Relaxed surfaces of AlZr4N3 (P63/mmc)

Miller indices refer to the conventional cell with roughly a = 3.2 Å, c = 25.1 Å. A slab's termination, or an adsorbate's site, needn't be the most stable one. Unless it was free, the lattice is the bulk crystal's, which may come from another functional.

A (0001) slab with N3Zr4 beyond the crystal's formula (Al2N9Zr12), relaxed in r2SCAN:
23
Lattice="3.2383 0 0 -1.6191 2.8044 0 0 0 47.9207" pbc="T T F"
Zr 0 0 7.529
N 0 1.87 8.81
Zr 1.619 0.935 10.07
N 0 0 11.451
Zr 0 1.87 12.807
N 1.619 0.935 14.074
Zr 0 0 15.378
Al 0 1.87 17.7
Zr 0 0 20.024
N 1.619 0.935 21.323
Zr 0 1.87 22.592
N 0 0 23.96
Zr 1.619 0.935 25.329
N 0 1.87 26.597
Zr 0 0 27.896
Al 1.619 0.935 30.221
Zr 0 0 32.543
N 0 1.87 33.847
Zr 1.619 0.935 35.113
N 0 0 36.47
Zr 0 1.87 37.851
N 1.619 0.935 39.111
Zr 0 0 40.391

A (0001) slab with AlN2Zr4 beyond the crystal's formula (Al3N8Zr12), relaxed in r2SCAN:
23
Lattice="3.2383 0 0 -1.6191 2.8044 0 0 0 49.8312" pbc="T T F"
Zr 1.619 0.935 7.551
N 0 1.87 8.798
Zr 0 0 10.07
Al 1.619 0.935 12.404
Zr 0 0 14.723
N 0 1.87 16.021
Zr 1.619 0.935 17.29
N 0 0 18.66
Zr 0 1.87 20.027
N 1.619 0.935 21.294
Zr 0 0 22.594
Al 0 1.87 24.916
Zr 0 0 27.237
N 1.619 0.935 28.537
Zr 0 1.87 29.804
N 0 0 31.171
Zr 1.619 0.935 32.541
N 0 1.87 33.81
Zr 0 0 35.108
Al 1.619 0.935 37.427
Zr 0 0 39.761
N 0 1.87 41.033
Zr 1.619 0.935 42.28

A (0001) slab with NZr2 beyond the crystal's formula (Al2N7Zr10), relaxed in r2SCAN:
19
Lattice="3.2383 0 0 -1.6191 2.8044 0 0 0 42.7855" pbc="T T F"
Zr 1.619 0.935 7.563
N 0 0 8.901
Zr 0 1.87 10.183
N 1.619 0.935 11.497
Zr 0 0 12.837
Al 0 1.87 15.126
Zr 0 0 17.459
N 1.619 0.935 18.755
Zr 0 1.87 20.024
N 0 0 21.393
Zr 1.619 0.935 22.761
N 0 1.87 24.03
Zr 0 0 25.326
Al 1.619 0.935 27.659
Zr 0 0 29.949
N 0 1.87 31.288
Zr 1.619 0.935 32.603
N 0 0 33.884
Zr 0 1.87 35.223

A (0001) slab with Al beyond the crystal's formula (Al3N6Zr8), relaxed in r2SCAN:
17
Lattice="3.2383 0 0 -1.6191 2.8044 0 0 0 40.0467" pbc="T T F"
Al 1.619 0.935 7.542
Zr 0 0 9.83
N 0 1.87 11.138
Zr 1.619 0.935 12.409
N 0 0 13.762
Zr 0 1.87 15.135
N 1.619 0.935 16.41
Zr 0 0 17.7
Al 0 1.87 20.023
Zr 0 0 22.347
N 1.619 0.935 23.637
Zr 0 1.87 24.912
N 0 0 26.285
Zr 1.619 0.935 27.638
N 0 1.87 28.909
Zr 0 0 30.217
Al 1.619 0.935 32.505
